Relaxed crystal structures

CaAl12O19 (P63/mmc), relaxed in r2SCAN0:
{"group": "P6_3/mmc", "cell": {"a": 5.526, "c": 21.674}, "sites": [["Ca", "2c", "1/3", "2/3", 0.25], ["Al", "2a", 0, 0, 0], ["Al", "2b", 0, 0, 0.25], ["Al", "4f", "1/3", "2/3", 0.5284], ["Al", "4f", "1/3", "2/3", 0.6912], ["Al", "12k", 0.1682, 0.3364, 0.1094], ["O", "4e", 0, 0, 0.1501], ["O", "4f", "1/3", "2/3", 0.0545], ["O", "6h", 0.8185, 0.637, 0.25], ["O", "12k", 0.1549, 0.3098, 0.5523], ["O", "12k", 0.4967, 0.9934, 0.1493]]}

AlAsO3 (R-3), relaxed in r2SCAN0:
{"group": "R-3", "cell": {"a": 4.713, "c": 20.172}, "sites": [["Al", "6c", 0, 0, 0.1667], ["As", "6c", 0, 0, 0.4076], ["O", "18f", 0.0002, 0.3353, 0.5512]]}

Ca5Al6O14 (Cmc21), relaxed in r2SCAN0:
{"group": "Cmc2_1", "cell": {"a": 11.208, "b": 10.927, "c": 10.244}, "sites": [["Ca", "4a", 0, 0.0244, 0], ["Ca", "8b", 0.1418, 0.3183, 0.0422], ["Ca", "8b", 0.1585, 0.3938, 0.4919], ["Al", "4a", 0, 0.201, 0.3018], ["Al", "4a", 0, 0.499, 0.7786], ["Al", "8b", 0.1435, 0.146, 0.7326], ["Al", "8b", 0.2442, 0.0985, 0.2656], ["O", "4a", 0, 0.1274, 0.6743], ["O", "4a", 0, 0.1987, 0.1333], ["O", "4a", 0, 0.3543, 0.3524], ["O", "4a", 0, 0.4929, 0.1098], ["O", "8b", 0.1271, 0.4359, 0.8558], ["O", "8b", 0.1263, 0.1318, 0.3698], ["O", "8b", 0.1594, 0.1489, 0.9011], ["O", "8b", 0.2151, 0.2767, 0.666], ["O", "8b", 0.226, 0.0249, 0.6571]]}

Al9Si2O16(BO3) (Cm), relaxed in r2SCAN0:
{"group": "Cm", "cell": {"a": 14.891, "b": 5.713, "c": 7.557, "beta": 92.51}, "sites": [["Al", "2a", 0, 0, 0], ["Al", "2a", 0.0448, 0, 0.6465], ["Al", "2a", 0.1971, 0, 0.9852], ["Al", "2a", 0.3092, 0, 0.464], ["Al", "2a", 0.5414, 0, 0.643], ["Al", "4b", 0.1244, 0.2432, 0.3143], ["Al", "4b", 0.3637, 0.2472, 0.7974], ["Si", "2a", 0.4507, 0, 0.1426], ["Si", "2a", 0.6962, 0, 0.9712], ["B", "2a", 0.7701, 0, 0.5118], ["O", "2a", 0.0601, 0, 0.2046], ["O", "2a", 0.0966, 0, 0.8594], ["O", "2a", 0.1971, 0, 0.3892], ["O", "2a", 0.291, 0, 0.859], ["O", "2a", 0.38, 0, 0.2919], ["O", "2a", 0.4264, 0, 0.6915], ["O", "2a", 0.5539, 0, 0.2225], ["O", "2a", 0.6158, 0, 0.826], ["O", "2a", 0.696, 0, 0.4022], ["O", "2a", 0.7933, 0, 0.8809], ["O", "2a", 0.9412, 0, 0.7559], ["O", "4b", 0.0603, 0.247, 0.5228], ["O", "4b", 0.1941, 0.269, 0.0969], ["O", "4b", 0.308, 0.2905, 0.5687], ["O", "4b", 0.4375, 0.2299, 0.013]]}

Al9Si2O16(BO3) (Pmn21), relaxed in r2SCAN0:
{"group": "Pmn2_1", "cell": {"a": 5.707, "b": 14.972, "c": 7.6}, "sites": [["Al", "2a", 0, 0.0071, -0.0071], ["Al", "2a", 0, 0.0478, 0.6429], ["Al", "2a", 0, 0.1939, 1], ["Al", "2a", 0, 0.3055, 0.4896], ["Al", "2a", 0, 0.5504, 0.6747], ["Al", "4b", 0.25, 0.1319, 0.3133], ["Al", "4b", 0.242, 0.3724, 0.8331], ["Si", "2a", 0, 0.4539, 0.1763], ["Si", "2a", 0, 0.7002, 0.9893], ["B", "2a", 0, 0.7632, 0.5418], ["O", "2a", 0, 0.0826, 0.1777], ["O", "2a", 0, 0.1045, 0.8463], ["O", "2a", 0, 0.2005, 0.3938], ["O", "2a", 0, 0.2989, 0.8997], ["O", "2a", 0, 0.3873, 0.3356], ["O", "2a", 0, 0.4415, 0.7478], ["O", "2a", 0, 0.5551, 0.2554], ["O", "2a", 0, 0.6301, 0.8345], ["O", "2a", 0, 0.6937, 0.4247], ["O", "2a", 0, 0.8001, 0.9101], ["O", "2a", 0, 0.943, 0.7476], ["O", "4b", 0.2425, 0.0563, 0.5098], ["O", "4b", 0.2917, 0.2016, 0.099], ["O", "4b", 0.2657, 0.3108, 0.6107], ["O", "4b", 0.2343, 0.4388, 0.0552]]}

Al2Ge2O7 (C2/c), relaxed in r2SCAN0:
{"group": "C2/c", "cell": {"a": 7.116, "b": 7.691, "c": 9.665, "beta": 110.41}, "sites": [["Al", "8f", 0.1706, 0.077, 0.4789], ["Ge", "8f", 0.241, 0.2522, 0.7943], ["O", "4e", 0, 0.6684, 0.25], ["O", "8f", 0.1008, 0.0839, 0.1023], ["O", "8f", 0.2115, 0.2724, 0.3712], ["O", "8f", 0.2155, 0.4313, 0.1026]]}
